Relaxed surfaces of LiIr2Sn2Ge2 (R-3m)

Miller indices refer to the conventional cell with roughly a = 4.4 Å, c = 22.1 Å. A slab's termination, or an adsorbate's site, needn't be the most stable one. Unless it was free, the lattice is the bulk crystal's, which may come from another functional.

A (0001) slab (2 Ge, 2 Ir, 1 Li and 2 Sn atoms), relaxed in RPBE:
7
Lattice="4.4395 0 0 -2.2198 3.8447 0 0 0 19.9791" pbc="T T F"
Sn 0 0 7.123
Ir 2.22 1.282 8.462
Ge 0 2.563 8.94
Li 0 0 9.99
Ge 2.22 1.282 11.039
Ir 0 2.563 11.517
Sn 0 0 12.856

A (0001) slab with CO added as an adsorbate (1 C, 6 Ge, 6 Ir, 3 Li, 1 O and 6 Sn atoms), relaxed in RPBE with the first 12 atoms held:
23
Lattice="0 7.6895 0 -6.6593 3.8447 0 0 0 19.9791" pbc="T T F"
Sn 0 0 5.873
Sn -2.22 3.845 5.873
Sn -4.44 7.689 5.873
Ir -2.22 1.282 7.212
Ir -4.44 5.126 7.212
Ir 0 5.126 7.212
Ge -4.44 2.563 7.69
Ge 0 2.563 7.69
Ge -2.22 6.408 7.69
Li 0 0 8.74
Li -2.22 3.845 8.74
Li -4.44 7.689 8.74
Ge -2.299 1.327 9.796
Ge -4.44 5.035 9.796
Ge -6.58 9.017 9.796
Ir 0 2.563 10.21
Ir -2.22 6.408 10.21
Ir -4.44 2.563 10.755
Sn -0.241 0.139 11.664
Sn -1.979 3.984 11.664
Sn -4.439 7.412 11.664
C -4.44 2.564 12.624
O -4.44 2.564 13.798

A (0001) slab (6 Ge, 6 Ir, 3 Li and 6 Sn atoms), relaxed in RPBE with the first 12 atoms held:
21
Lattice="0 7.6895 0 -6.6593 3.8447 0 0 0 19.9791" pbc="T T F"
Sn 0 0 5.873
Sn -2.22 3.845 5.873
Sn -4.44 7.689 5.873
Ir -2.22 1.282 7.212
Ir -4.44 5.126 7.212
Ir 0 5.126 7.212
Ge -4.44 2.563 7.69
Ge 0 2.563 7.69
Ge -2.22 6.408 7.69
Li 0 0 8.74
Li -2.22 3.845 8.74
Li -4.44 7.689 8.74
Ge -2.219 1.281 9.794
Ge -4.44 5.127 9.794
Ge 0 5.126 9.794
Ir -4.44 2.563 10.289
Ir 0 2.563 10.279
Ir -2.22 6.408 10.278
Sn 0 0 11.593
Sn -2.22 3.845 11.593
Sn -4.439 7.69 11.593
